Relaxed point defects in WB3 (R-3m)

Each is one defect in a periodic cell, named by the atoms that it adds and removes. Nearby atoms may have rearranged, and its site needn't be the most stable one. Unless it was free, the lattice is the bulk crystal's, which may come from another functional.

Zn in place of one W atom (B72W23Zn), relaxed in r2SCAN:
96
Lattice="0 0 -9.3782 5.1966 9.0009 0 5.1966 -9.0009 0" pbc="T T T"
B 4.353 -7.511 -9.375
B 6.046 -7.511 -9.375
B 0.868 -1.476 -9.375
B 9.53 -1.476 -9.375
B 1.715 -0.009 -9.375
B 8.684 -0.009 -9.375
B 4.326 1.507 -9.375
B 6.072 1.507 -9.375
B 3.468 2.993 -9.375
B 6.931 2.993 -9.375
B 4.341 4.505 -9.375
B 6.057 4.505 -9.375
W 2.608 -4.495 -7.826
W 7.791 -4.495 -7.826
W 5.199 -2.999 -7.813
Zn 0.003 0.002 -7.768
W 5.199 -0.006 -7.826
W 2.629 1.518 -7.797
W 7.769 1.518 -7.797
W 5.199 5.97 -7.797
B 3.48 -6.002 -6.261
B 6.919 -6.002 -6.261
B 4.329 -4.506 -6.252
B 6.07 -4.506 -6.252
B 1.739 -2.986 -6.261
B 3.459 -2.999 -6.252
B 6.94 -2.999 -6.252
B 8.66 -2.986 -6.261
B 4.329 -1.491 -6.252
B 6.069 -1.491 -6.252
B 3.458 -0.008 -6.261
B 6.94 -0.008 -6.261
B 4.338 -7.511 -6.222
B 0.861 -1.489 -6.222
B 1.722 0.003 -6.222
B 8.676 0.003 -6.222
B 0.864 1.49 -6.222
B 4.344 1.501 -6.248
B 6.054 1.501 -6.248
B 3.472 3.011 -6.248
B 6.926 3.011 -6.248
B 4.328 4.493 -6.248
B 6.071 4.493 -6.248
B 4.341 7.512 -6.222
W 5.199 -5.975 -4.663
W 5.199 -2.999 -4.7
W 2.622 -1.511 -4.663
W 7.776 -1.511 -4.663
W 2.609 1.506 -4.703
W 7.79 1.506 -4.704
W 5.199 3.002 -4.681
W 5.199 5.993 -4.704
B 4.327 -4.49 -3.125
B 6.071 -4.49 -3.125
B 3.472 -3.008 -3.125
B 6.927 -3.008 -3.125
B 4.344 -1.498 -3.125
B 6.055 -1.498 -3.125
B 1.735 0.012 -3.135
B 3.478 0.01 -3.128
B 6.921 0.01 -3.128
B 8.663 0.012 -3.135
B 0.878 1.497 -3.135
B 4.329 1.497 -3.118
B 6.069 1.497 -3.118
B 9.52 1.497 -3.135
B 1.747 3.007 -3.128
B 3.462 3.001 -3.118
B 6.937 3 -3.118
B 8.651 3.007 -3.128
B 4.331 4.507 -3.118
B 6.067 4.507 -3.118
B 3.469 5.989 -3.128
B 6.929 5.989 -3.128
B 4.342 7.497 -3.135
B 6.056 7.497 -3.135
W 5.199 -6.003 -1.579
W 2.603 -4.498 -1.557
W 2.598 -1.497 -1.579
W 7.801 -1.497 -1.579
W 0.003 0.001 -1.631
W 5.199 -0.001 -1.556
W 5.199 3.002 -1.57
W 2.599 4.503 -1.556
B 4.34 -4.506 -0.009
B 6.058 -4.506 -0.009
B 3.465 -2.989 -0.009
B 6.934 -2.989 -0.009
B 4.324 -1.502 -0.009
B 6.075 -1.502 -0.009
B 3.441 0.01 -0.006
B 6.958 0.01 -0.006
B 1.73 2.975 -0.006
B 8.669 2.975 -0.006
B 3.488 6.02 -0.006
B 6.911 6.02 -0.006
